Relaxed surfaces of CsBe6Si9P15 (Cmcm)

Miller indices refer to the conventional cell with roughly a = 3.6 Å, b = 87.1 Å, c = 7.2 Å. A slab's termination, or an adsorbate's site, needn't be the most stable one. Unless it was free, the lattice is the bulk crystal's, which may come from another functional.

A (191) slab (48 Be, 8 Cs, 120 P and 72 Si atoms), relaxed in r2SCAN+rVV10 with the first 92 atoms held:
248
Lattice="8.0612 0 0 -0.8689 45.9768 0 0 0 28.447" pbc="T T F"
P 6.341 3.439 12.004
P 0.758 5.901 12.006
P 2.309 16.132 11.987
Si 4.196 7.212 12.13
P 7.127 21.49 12.063
P 1.476 24.014 12.051
P 3.801 26.867 12.102
Si 3.074 34.399 12.106
P 6.306 29.517 12.181
Si 5.476 37.113 12.152
Be -0.157 39.781 12.197
Si 2.254 42.467 12.238
Si 7.938 1.849 12.314
Be 2.31 4.436 12.334
Be 4.673 45.131 12.277
Be 7.14 11.74 13.062
Si 1.512 14.327 13.083
Be 3.909 17.022 13.119
Si 6.328 19.686 13.158
Be 0.677 22.372 13.199
Si 3.106 25.04 13.244
P 2.275 32.636 13.215
Si 5.254 8.965 13.266
Si 5.507 27.754 13.29
P 4.78 35.286 13.294
P 7.105 38.139 13.346
P 1.454 40.663 13.333
P 7.141 0.044 13.41
P 0.631 10.275 13.39
P 3.109 12.737 13.392
P 3.874 43.498 13.428
P 1.511 2.839 13.498
P 3.863 5.416 13.472
P 5.508 15.632 13.496
P -0.122 18.132 13.487
P 2.288 20.986 13.584
P 4.708 23.483 13.567
P 7.212 26.334 13.713
Si 0.673 36.603 13.69
Be 3.074 39.291 13.727
Cs 1.476 29.175 13.761
Si 5.494 41.96 13.768
Be -0.157 44.654 13.812
Si 3.146 1.338 13.857
Be 5.542 4.1 13.916
Si 0.425 6.54 14.155
Si 7.427 8.625 14.292
Be 2.31 11.065 14.531
Si 4.706 13.828 14.59
Be 7.14 16.488 14.635
Si 1.489 19.182 14.679
Be 3.909 21.851 14.72
Cs 5.507 31.967 14.686
P -0.229 34.809 14.734
Si 6.31 24.539 14.757
P 6.341 12.327 14.949
P 2.275 37.66 14.88
P 4.695 40.156 14.863
P 3.989 9.75 14.975
P 0.711 15.121 15.037
P 3.109 17.644 15.018
P 7.105 43.01 14.96
P 1.475 45.51 14.951
P 4.743 2.428 15.055
P 7.22 4.89 15.057
P 5.529 20.479 15.114
P -0.122 23.003 15.101
Si 2.598 6.201 15.181
P 2.203 25.856 15.153
P 4.708 28.506 15.232
Si 1.476 33.388 15.157
Si 3.877 36.102 15.203
Be 6.306 38.77 15.248
Si 0.655 41.456 15.289
Be 3.074 44.12 15.328
Si 6.34 0.838 15.364
Be 0.712 3.425 15.385
Be 5.542 10.729 16.113
Si -0.086 13.316 16.133
Be 2.31 16.011 16.17
Si 4.729 18.675 16.209
Si 3.656 7.954 16.317
Be 7.14 21.361 16.25
Si 1.507 24.029 16.295
Si 3.909 26.743 16.341
P 0.677 31.625 16.266
P 3.182 34.275 16.344
P 7.094 9.264 16.441
P 1.511 11.726 16.443
P 5.507 37.128 16.396
P -0.144 39.652 16.384
P 4.674 45.01 16.46
Si 1.611 11.857 8.12
Cs 0.8 33.967 8.243
P 2.865 37.096 8.462
P 5.897 40.256 8.637
P 7.348 11.667 8.674
P 1.645 14.302 8.738
P 4.004 17.001 8.659
P -0.545 41.842 8.664
P 5.172 1.209 8.79
P 6.483 19.629 8.766
P 0.775 22.366 8.758
P 5.535 27.708 8.837
P 2.705 45.587 8.781
P 1.942 6.615 8.922
Be 6.241 13.399 8.913
Si 7.674 15.058 8.926
P 3.241 24.99 8.867
P 0.326 5.03 8.951
Be 2.949 18.733 8.997
Si 4.483 20.374 9.038
Be -0.3 24.074 9.057
Si 1.224 25.722 9.125
P -0.213 30.509 9.243
Si 4.219 35.777 9.461
Si 6.889 38.545 9.529
Be 1.192 41.001 9.463
Be 6.911 0.369 9.565
Si 3.732 43.859 9.597
Si 1.35 3.283 9.707
Be 3.709 5.734 9.664
Si 5.091 8.755 9.655
Be 5.462 17.993 9.926
Si 3.195 15.457 9.966
Si -0.118 20.815 10.018
Be 2.233 23.332 10.03
Si 7.018 9.981 10.118
Be 0.583 12.829 10.081
Si 4.726 26.126 10.134
Cs 3.283 30.097 10.1
P 3.941 33.746 10.13
P 6.295 36.448 10.087
Si 6.982 28.733 10.175
P 3.046 41.798 10.186
P 0.68 1.199 10.274
P 2.23 11.356 10.327
P 0.785 39.143 10.299
P 3.313 3.835 10.439
P 5.511 6.611 10.398
P 4.737 13.786 10.351
P 7.176 16.652 10.421
P 1.464 19.184 10.44
P 5.667 44.469 10.381
P 3.935 21.983 10.523
P 6.301 24.506 10.525
Si 2.351 37.542 10.577
Be 4.737 40.376 10.576
P 0.77 27.342 10.653
Si 7.155 42.81 10.676
Be 1.496 45.742 10.671
Si 4.802 2.209 10.804
Be 7.164 5.21 10.852
Si 2.007 7.509 11.047
Si 1.044 9.679 11.221
Be 3.909 12.117 11.449
Si 6.3 14.904 11.563
Be 0.715 17.523 11.575
Si 3.084 20.204 11.645
Cs 7.155 32.961 11.589
Be 5.527 22.857 11.663
Si -0.158 25.563 11.726
P 1.365 35.836 11.668
P 5.558 10.687 11.815
P 3.906 38.711 11.759
P 0.668 44.026 11.794
P 3.906 0.523 11.947
P 6.266 41.154 11.855
P -0.17 13.372 11.955
P 4.724 18.634 11.952
P 8.022 1.793 16.492
P 3.946 14.642 16.5
P 2.259 42.508 16.495
P 2.294 4.479 16.632
P 0.717 19.988 16.592
P 6.315 17.116 16.653
P 3.077 22.431 16.688
Si 7.141 35.579 16.721
P 5.618 25.306 16.779
Be 1.456 38.285 16.784
Si 3.899 40.938 16.802
Si 1.552 0.262 16.884
Cs -0.172 28.182 16.858
Be 6.268 43.619 16.872
Be 3.943 3.049 16.998
Si 6.808 5.487 17.226
Si 5.845 7.656 17.4
Be 0.688 9.955 17.595
Si 3.05 12.956 17.643
Be 5.487 15.4 17.776
Si -0.172 18.332 17.771
P 6.213 33.8 17.794
Be 2.246 20.766 17.871
Si 4.632 23.6 17.87
P 0.682 36.636 17.922
P 3.048 39.159 17.924
P 2.341 8.555 18.049
P 4.539 11.33 18.008
P 5.519 41.958 18.007
P -0.193 44.49 18.026
P 3.115 1.379 18.096
P 5.622 3.809 18.12
P 1.316 16.673 18.066
P 6.198 21.999 18.148
P 7.172 13.966 18.173
Si 0.834 5.184 18.329
P 3.938 19.345 18.261
P 3.042 27.397 18.317
Cs 3.7 31.045 18.347
Si 0.001 32.409 18.272
Si 2.257 35.016 18.313
Be 7.269 2.337 18.366
P 0.688 24.694 18.36
Be 4.75 37.81 18.417
Si 7.101 40.327 18.429
Be 1.521 43.149 18.521
Si 3.788 45.685 18.481
Si 6.502 11.883 18.74
Si 2.761 6.411 18.792
Be 4.143 9.431 18.783
Be 0.941 14.796 18.882
Si 3.251 17.283 18.85
Si 0.094 22.597 18.918
Be 5.791 20.141 18.984
Si 2.764 25.365 18.986
P 7.196 30.633 19.204
Si 5.759 35.42 19.322
Be 7.283 37.068 19.39
Si 2.5 40.768 19.409
Be 4.034 42.41 19.45
Si 0.178 0.107 19.521
Be 1.611 1.767 19.534
P 5.91 8.55 19.525
P 7.526 10.135 19.496
P 1.448 33.435 19.61
P 3.742 36.152 19.58
P 6.207 0.863 19.709
P 2.679 13.957 19.657
P 4.278 15.555 19.666
P 6.208 38.776 19.689
P 0.5 41.513 19.681
P 0.504 3.498 19.773
P 7.528 19.3 19.783
P 1.086 20.886 19.81
P 2.979 44.142 19.788
P 4.118 24.046 19.985
Cs 6.183 27.175 20.204
Si 6.241 3.308 20.327

A (171) slab (48 Be, 8 Cs, 120 P and 72 Si atoms), relaxed in r2SCAN+rVV10 with the first 92 atoms held:
248
Lattice="8.0612 0 0 -2.4672 45.0691 0 0 0 28.8597" pbc="T T F"
P 0.827 0.178 12.332
Si 3.175 19.357 12.271
Si 4.266 1.494 12.367
Be 0.747 16.691 12.407
Si 6.398 14.009 12.547
Cs 1.546 23.517 12.507
P 3.943 42.79 12.496
P 1.545 39.895 12.588
Be 3.978 11.349 12.689
P 4.777 17.825 12.699
P -0.779 20.679 12.651
Si 1.582 8.658 12.835
P -0.886 37.402 12.766
Be -0.087 43.808 12.758
P 2.358 15.335 12.885
P 4.764 34.547 12.863
Si 5.54 41.225 12.912
Be 7.21 6.075 12.989
P -0.052 12.481 12.981
P 2.345 32.058 13.049
P -0.16 29.204 13.096
Be 3.144 38.533 13.058
P 5.578 9.987 13.16
Cs 5.577 26.365 13.241
Si 0.725 35.874 13.2
P 3.179 7.092 13.252
Be -1.686 33.191 13.341
Si 5.324 3.32 13.381
P 0.701 4.635 13.416
Si 3.947 30.525 13.476
Si 1.546 27.815 13.614
Si 6.38 18.959 13.814
P 1.465 44.862 13.827
Be 3.978 16.275 13.959
P 4.777 22.949 14.02
P -0.886 42.292 14.027
Si 1.559 13.609 14.099
P 2.273 20.3 14.121
P 4.744 39.498 14.128
Be 7.21 10.919 14.238
P -0.052 17.45 14.262
P 2.345 36.982 14.318
Si 0.494 0.961 14.432
Si 7.497 3.05 14.427
Si 4.776 8.261 14.373
P 5.598 14.933 14.445
P -0.074 34.147 14.415
Be 3.144 43.579 14.359
Be 2.38 5.501 14.501
P 3.179 12.098 14.542
Si 0.748 40.819 14.487
P 5.577 31.63 14.598
Be -1.686 38.162 14.622
P 0.781 9.582 14.732
P 3.252 28.78 14.739
P 6.411 6.788 14.833
P 0.747 26.131 14.84
Si 3.965 35.471 14.76
Be 1.546 32.805 14.901
P 4.059 4.218 15.033
Si -0.855 30.121 15.046
Si 3.978 21.265 15.245
Si 1.577 18.555 15.383
P 4.823 44.445 15.444
Si 2.667 0.691 15.479
Be -0.851 15.889 15.519
Cs -0.052 22.715 15.619
P 2.345 41.988 15.608
Si 4.799 13.207 15.66
P -0.053 39.093 15.7
Be 2.38 10.547 15.802
P 3.179 17.022 15.811
P 5.684 19.877 15.763
Si -0.016 7.855 15.947
P 5.577 36.6 15.879
Be -1.686 43.006 15.87
P 0.76 14.533 15.997
P 3.166 33.745 15.975
Si 3.942 40.423 16.025
Be 5.611 5.272 16.102
P 6.411 11.678 16.093
P 6.303 28.401 16.209
P 0.747 31.256 16.161
Be 1.546 37.731 16.17
P 3.979 9.185 16.272
Si -0.873 35.071 16.312
P 1.581 6.29 16.364
Cs 3.978 25.563 16.353
Si 3.726 2.517 16.493
P 7.164 3.833 16.528
Be 4.777 32.389 16.453
Si 2.349 29.723 16.589
P 2.71 35.392 8.173
P 1.147 33.768 8.293
P 5.759 30.013 8.443
Cs 3.336 23.593 8.512
P 4.185 28.61 8.531
P 7.3 5.761 8.6
P 3.143 11.873 8.602
P 6.91 12.203 8.586
P 0.855 9.136 8.667
Si 3.672 43.038 8.87
Be 5.743 6.942 8.962
Be 4.474 34.69 9.069
Si -1.514 37.797 9.145
Be 1.031 40.336 9.069
P -2.263 43.468 9.146
P 2.398 1.273 9.177
Si 5.868 2.47 9.299
Si 2.194 32.158 9.288
Si -0.103 14.103 9.373
Si 5.271 20.379 9.397
P 0.759 21.434 9.351
P 3.121 40.803 9.393
Si 3.669 3.08 9.512
Be 5.017 12.39 9.48
P 4.109 15.882 9.508
P 6.462 18.499 9.46
P 0.641 38.265 9.497
Be 0.312 7.275 9.618
Si 2.813 9.81 9.648
Si 6.797 22.077 9.64
P -1.734 35.553 9.677
Si -0.724 41.805 9.668
Cs -0.726 27.103 9.764
Be 1.426 44.838 9.795
P -0.39 10.56 9.903
P 1.383 30.169 9.922
P 4.145 32.824 9.944
P 1.853 13.062 9.996
Be 2.699 17.192 9.962
Si 2.21 36.625 10.01
Be 4.707 39.379 9.99
P 2.65 5.001 10.093
P 4.563 8.205 10.056
Be -0.084 34.116 10.141
Si 7.003 4.264 10.263
Si 5.603 31.163 10.385
Si 3.144 28.806 10.55
Si -0.175 19.795 10.571
P 5.594 0.679 10.685
Be 5.572 16.983 10.751
P 6.122 23.763 10.848
P 0.707 43.11 10.891
Si 3.268 14.495 11.004
P 3.818 21.065 11.002
P -1.736 40.298 11.041
P 3.87 37.761 11.127
Be 4.8 44.348 11.138
Si 6.352 9.13 11.206
P -0.784 15.552 11.184
P 1.518 18.307 11.185
Si 2.068 1.752 11.344
Si 1.081 3.882 11.301
Be 0.835 11.679 11.26
P 1.467 34.977 11.329
Be 3.96 6.261 11.356
P -0.876 32.456 11.385
Si 2.358 41.649 11.385
P 4.777 12.915 11.502
Be -0.117 38.973 11.52
P 2.316 27.027 11.613
P -0.073 7.59 11.695
P 2.397 10.39 11.747
P 4.868 29.556 11.731
Si 5.524 36.287 11.67
Be 3.127 33.635 11.794
P 5.688 5.068 11.95
Si 0.715 30.952 11.955
Si 5.493 22.019 12.157
Si 0.032 27.061 16.703
Si 4.809 18.128 16.904
P -0.164 44.012 16.91
Be 2.398 15.446 17.065
P 0.656 19.524 17.129
P 3.128 38.69 17.112
Si 0 12.793 17.19
P 3.209 22.053 17.246
P 5.597 41.49 17.164
Be 5.641 10.107 17.34
P 0.747 36.165 17.358
Si 5.924 2.259 17.516
Si 3.167 7.431 17.474
P 4.057 14.103 17.53
P 6.4 16.624 17.475
Be 1.564 42.819 17.504
Si 6.91 0.129 17.559
Be 4.689 37.402 17.6
Be 0.724 4.732 17.722
P 1.654 11.319 17.732
P 4.006 30.773 17.675
P -1.753 33.528 17.676
Si -0.828 39.95 17.654
P 7.26 8.782 17.819
P 1.706 28.015 17.858
Si 2.256 34.585 17.856
P 4.817 5.97 17.969
P -0.598 25.317 18.012
Be -0.048 32.097 18.109
P 2.397 3.332 18.175
Si 2.38 20.274 18.31
Si 5.699 29.285 18.289
Si -0.079 17.917 18.474
Si -1.478 44.816 18.597
Be 5.609 14.964 18.719
Si 3.314 12.455 18.85
P 0.961 40.875 18.803
P 2.874 44.079 18.767
Be 0.818 9.701 18.87
P 1.379 16.256 18.916
P 4.142 18.911 18.938
Be 2.825 31.889 18.898
P 3.671 36.018 18.864
P 5.914 38.52 18.957
Be 4.098 4.243 19.064
Cs 6.25 21.977 19.096
Si 6.248 7.275 19.192
P 7.258 13.528 19.182
Si -1.272 27.003 19.219
Si 2.711 39.27 19.212
Be 5.212 41.805 19.242
Si 4.323 0.931 19.348
P 4.883 10.815 19.362
P -0.937 30.581 19.399
P 1.415 33.198 19.352
Be 0.507 36.69 19.38
P 2.404 8.277 19.467
P 4.765 27.646 19.509
Si 0.254 28.701 19.463
Si 5.627 34.977 19.487
Si 2.123 1.541 19.561
Si 3.33 16.922 19.571
P 5.593 2.738 19.683
P -0.274 5.612 19.713
Si 7.039 11.283 19.714
Be 4.494 8.744 19.791
Be 1.05 14.39 19.791
Be -0.218 42.138 19.898
Si 1.852 6.042 19.989
P 4.669 39.944 20.192
P 1.339 20.47 20.328
Cs 2.188 25.487 20.348
P -1.386 36.877 20.274
P 2.382 37.207 20.258
P -1.776 43.319 20.26
P -0.234 19.067 20.417
P 4.377 15.312 20.567
P 2.814 13.688 20.687

A (171) slab (48 Be, 8 Cs, 120 P and 72 Si atoms), relaxed in r2SCAN+rVV10 with the first 92 atoms held:
248
Lattice="8.0612 0 0 -2.4672 45.0691 0 0 0 28.8597" pbc="T T F"
P 0.827 0.178 12.332
Si 3.175 19.357 12.271
Si 4.266 1.494 12.367
Be 0.747 16.691 12.407
Si 6.398 14.009 12.547
Cs 1.546 23.517 12.507
P 3.943 42.79 12.496
P 1.545 39.895 12.588
Be 3.978 11.349 12.689
P 4.777 17.825 12.699
P -0.779 20.679 12.651
Si 1.582 8.658 12.835
P -0.886 37.402 12.766
Be -0.087 43.808 12.758
P 2.358 15.335 12.885
P 4.764 34.547 12.863
Si 5.54 41.225 12.912
Be 7.21 6.075 12.989
P -0.052 12.481 12.981
P 2.345 32.058 13.049
P -0.16 29.204 13.096
Be 3.144 38.533 13.058
P 5.578 9.987 13.16
Cs 5.577 26.365 13.241
Si 0.725 35.874 13.2
P 3.179 7.092 13.252
Be -1.686 33.191 13.341
Si 5.324 3.32 13.381
P 0.701 4.635 13.416
Si 3.947 30.525 13.476
Si 1.546 27.815 13.614
Si 6.38 18.959 13.814
P 1.465 44.862 13.827
Be 3.978 16.275 13.959
P 4.777 22.949 14.02
P -0.886 42.292 14.027
Si 1.559 13.609 14.099
P 2.273 20.3 14.121
P 4.744 39.498 14.128
Be 7.21 10.919 14.238
P -0.052 17.45 14.262
P 2.345 36.982 14.318
Si 0.494 0.961 14.432
Si 7.497 3.05 14.427
Si 4.776 8.261 14.373
P 5.598 14.933 14.445
P -0.074 34.147 14.415
Be 3.144 43.579 14.359
Be 2.38 5.501 14.501
P 3.179 12.098 14.542
Si 0.748 40.819 14.487
P 5.577 31.63 14.598
Be -1.686 38.162 14.622
P 0.781 9.582 14.732
P 3.252 28.78 14.739
P 6.411 6.788 14.833
P 0.747 26.131 14.84
Si 3.965 35.471 14.76
Be 1.546 32.805 14.901
P 4.059 4.218 15.033
Si -0.855 30.121 15.046
Si 3.978 21.265 15.245
Si 1.577 18.555 15.383
P 4.823 44.445 15.444
Si 2.667 0.691 15.479
Be -0.851 15.889 15.519
Cs -0.052 22.715 15.619
P 2.345 41.988 15.608
Si 4.799 13.207 15.66
P -0.053 39.093 15.7
Be 2.38 10.547 15.802
P 3.179 17.022 15.811
P 5.684 19.877 15.763
Si -0.016 7.855 15.947
P 5.577 36.6 15.879
Be -1.686 43.006 15.87
P 0.76 14.533 15.997
P 3.166 33.745 15.975
Si 3.942 40.423 16.025
Be 5.611 5.272 16.102
P 6.411 11.678 16.093
P 6.303 28.401 16.209
P 0.747 31.256 16.161
Be 1.546 37.731 16.17
P 3.979 9.185 16.272
Si -0.873 35.071 16.312
P 1.581 6.29 16.364
Cs 3.978 25.563 16.353
Si 3.726 2.517 16.493
P 7.164 3.833 16.528
Be 4.777 32.389 16.453
Si 2.349 29.723 16.589
P 2.712 35.392 8.175
P 1.149 33.767 8.294
P 5.722 30.001 8.427
P 4.19 28.549 8.55
P 7.303 5.761 8.594
P 3.142 11.874 8.601
P 6.91 12.201 8.59
Cs 3.323 23.672 8.578
P 0.858 9.133 8.668
Si 3.668 43.036 8.869
Be 5.747 6.943 8.962
Be 4.476 34.692 9.07
Si -1.516 37.796 9.144
Be 1.028 40.334 9.067
P -2.268 43.467 9.145
P 2.394 1.269 9.175
Si 5.852 2.479 9.33
P 0.764 21.434 9.347
Si 2.199 32.163 9.295
Si -0.105 14.107 9.358
Si 5.278 20.385 9.411
P 3.119 40.802 9.395
Si 3.653 3.084 9.517
Be 5.016 12.392 9.48
P 4.108 15.88 9.506
P 6.46 18.504 9.459
P 0.641 38.264 9.495
Be 0.317 7.273 9.618
Si 2.814 9.812 9.647
Si 6.802 22.085 9.636
Cs -0.703 27.097 9.716
P -1.732 35.553 9.678
Si -0.724 41.805 9.668
Be 1.429 44.836 9.792
P -0.388 10.557 9.904
P 1.397 30.172 9.926
P 4.151 32.825 9.944
P 1.846 13.062 9.995
Be 2.7 17.191 9.962
Si 2.209 36.625 10.01
Be 4.706 39.379 9.991
P 2.645 5.008 10.096
P 4.565 8.204 10.056
Be -0.085 34.114 10.142
Si 7.008 4.273 10.263
Si 5.596 31.151 10.376
Si -0.173 19.798 10.57
Si 3.145 28.796 10.555
P 5.596 0.674 10.691
Be 5.574 16.981 10.749
P 6.136 23.768 10.854
P 0.706 43.11 10.891
Si 3.264 14.493 11.002
P 3.818 21.069 11.003
P -1.736 40.299 11.041
P 3.869 37.761 11.127
Be 4.805 44.343 11.137
Si 6.353 9.13 11.206
P -0.788 15.557 11.185
P 1.519 18.308 11.184
Si 2.068 1.751 11.342
Si 1.081 3.882 11.302
Be 0.836 11.677 11.26
P 1.467 34.977 11.33
Be 3.961 6.268 11.354
P -0.879 32.448 11.378
Si 2.356 41.65 11.387
P 4.776 12.916 11.501
Be -0.118 38.973 11.518
P 2.311 27.021 11.618
P -0.073 7.589 11.695
P 2.398 10.388 11.747
P 4.868 29.551 11.733
Si 5.524 36.287 11.67
Be 3.128 33.634 11.795
P 5.688 5.07 11.948
Si 0.716 30.952 11.953
Si 5.497 22.024 12.158
Si 0.027 27.056 16.702
Si 4.808 18.128 16.907
P -0.164 44.01 16.912
Be 2.397 15.446 17.065
P 0.656 19.529 17.126
P 3.126 38.692 17.112
Si 0 12.793 17.19
P 3.213 22.059 17.242
P 5.597 41.491 17.164
Be 5.642 10.107 17.341
P 0.748 36.164 17.358
Si 5.923 2.26 17.517
Si 3.168 7.431 17.473
P 4.057 14.103 17.53
P 6.403 16.632 17.481
Be 1.563 42.812 17.506
Si 6.91 0.129 17.558
Be 4.688 37.403 17.599
Be 0.72 4.737 17.723
P 1.655 11.319 17.733
P 4.005 30.772 17.676
P -1.749 33.524 17.674
Si -0.829 39.95 17.653
P 7.261 8.781 17.818
P 1.706 28.011 17.857
Si 2.26 34.587 17.857
P 4.818 5.97 17.969
P -0.612 25.313 18.006
Be -0.05 32.099 18.111
P 2.396 3.337 18.169
Si 2.379 20.284 18.305
Si 5.697 29.282 18.29
Si -0.072 17.929 18.484
Si -1.483 44.807 18.596
Be 5.609 14.966 18.718
Si 3.315 12.455 18.849
P 0.959 40.876 18.803
P 2.88 44.072 18.764
Be 0.818 9.701 18.869
P 1.373 16.255 18.916
P 4.127 18.908 18.933
Be 2.824 31.889 18.898
P 3.678 36.018 18.865
P 5.913 38.523 18.955
Be 4.096 4.244 19.067
Cs 6.228 21.983 19.143
Si 6.248 7.275 19.192
P 7.256 13.527 19.182
Si -1.278 26.995 19.224
Si 2.711 39.268 19.213
Be 5.208 41.808 19.241
Si 4.338 0.927 19.343
P 4.884 10.816 19.365
Si 0.246 28.695 19.449
P -0.936 30.576 19.401
P 1.417 33.2 19.354
Be 0.509 36.688 19.379
Si 2.14 1.532 19.53
P 2.406 8.278 19.465
P 4.76 27.646 19.512
Si 5.629 34.973 19.502
Si 3.326 16.917 19.565
P 5.597 2.741 19.685
P -0.269 5.613 19.714
Si 7.04 11.284 19.716
Be 4.496 8.746 19.793
Be 1.048 14.388 19.79
Be -0.223 42.137 19.898
Si 1.856 6.044 19.99
P 4.667 39.947 20.191
P 1.334 20.531 20.31
Cs 2.201 25.408 20.282
P -1.385 36.88 20.27
P 2.382 37.206 20.258
P -1.779 43.319 20.265
P -0.197 19.079 20.433
P 4.375 15.313 20.566
P 2.813 13.688 20.685

A (021) slab (24 Be, 4 Cs, 60 P and 36 Si atoms), relaxed in r2SCAN+rVV10 with the first 50 atoms held:
124
Lattice="3.5895 0 0 -1.7947 44.2356 0 0 0 30.6922" pbc="T T F"
Si 0 24.162 12.463
P 1.795 11.766 12.689
P 1.795 22.855 12.679
Si 0 10.416 12.913
Si 1.795 32.055 12.992
Cs 0 19.783 13.187
P 0 30.704 13.215
P 1.795 6.721 13.5
Be 0 39.819 13.532
Si 0 5.37 13.721
P 1.795 38.684 13.719
Si 1.795 27.01 13.806
P 0 14.42 14.074
P 0 25.672 14.144
Be 1.795 13.238 14.27
Be 0 34.884 14.348
Si 1.795 42.553 14.31
P 1.795 1.685 14.423
P 1.795 33.701 14.544
P 0 9.356 14.912
P 0 41.373 15.032
Si 0 0.505 15.146
Be 1.795 8.174 15.108
Be 0 29.82 15.185
P 1.795 17.386 15.311
P 1.795 28.638 15.381
Si 0 16.048 15.65
P 0 4.373 15.736
Si 1.795 37.688 15.735
Be 1.795 3.238 15.924
P 0 36.337 15.955
P 1.795 12.353 16.24
Cs 1.795 23.274 16.268
Si 0 11.003 16.464
Si 1.795 32.642 16.543
P 0 20.203 16.776
P 0 31.292 16.766
Si 1.795 18.896 16.992
P 1.795 7.316 17.097
Be 0 40.584 17.063
Si 0 5.966 17.323
P 1.795 39.372 17.264
Si 1.795 27.604 17.396
Si 0 0.901 17.54
P 0 26.228 17.507
P 0 14.981 17.64
P 1.795 2.251 17.845
Be 1.795 13.811 17.833
Be 0 35.443 17.913
P 1.795 34.271 18.107
P 1.795 16.081 7.998
P 0 35.087 8.493
P 0 3.234 8.637
Si 0 15.001 8.712
P 1.795 11.157 8.872
Be 1.795 2.49 9.223
Cs 1.795 22.041 9.183
Si 1.795 36.096 9.237
P 0 29.943 9.391
P 0 19 9.498
Si 0 10.182 9.711
Si 1.795 17.701 9.735
P 1.795 6.212 9.821
Si 1.795 31.105 9.903
Si 0 4.887 10.13
Si 1.795 26.431 10.242
P 1.795 38.135 10.182
P 0 25.081 10.313
Be 0 39.191 10.387
P 0 13.755 10.528
Si 1.795 44.019 10.46
Be 0 34.246 10.646
Be 1.795 12.569 10.677
P 1.795 1.033 10.868
P 1.795 33.053 10.949
P 0 8.755 11.382
Be 1.795 7.541 11.485
Be 0 29.221 11.613
P 0 40.87 11.606
P 1.795 16.807 11.828
P 1.795 28.044 11.809
Si 1.795 42.217 11.918
Si 0 15.438 12.049
P 0 3.757 12.169
Si 1.795 37.052 12.211
P 0 35.689 12.304
Be 1.795 2.616 12.44
P 0 10 18.501
Be 1.795 8.833 18.616
Be 0 30.402 18.741
P 0 41.933 18.74
P 1.795 29.236 18.927
Si 1.795 43.286 18.991
P 1.795 18.011 19.082
Si 0 16.61 19.24
P 0 4.823 19.266
Si 1.795 38.373 19.292
Be 1.795 3.653 19.519
P 0 37.014 19.486
Si 0 25.357 19.645
P 1.795 12.921 19.807
P 1.795 24.035 19.787
Si 0 11.601 20.156
Si 1.795 33.297 20.183
Cs 0 21.013 20.348
P 0 31.925 20.284
Si 0 6.556 20.642
P 1.795 7.818 20.746
P 1.795 40.022 20.764
Be 1.795 14.706 20.947
Si 1.795 28.183 20.947
Be 0 41.071 20.878
Be 0 35.675 21.131
P 0 15.711 21.239
Si 1.795 43.716 21.343
P 0 26.845 21.359
Si 0 1.799 21.525
P 1.795 3.084 21.681
P 1.795 34.827 21.739
Be 1.795 9.694 21.809
Be 0 30.629 21.952
P 0 10.669 22.131
P 0 42.753 22.292
P 1.795 29.798 22.471
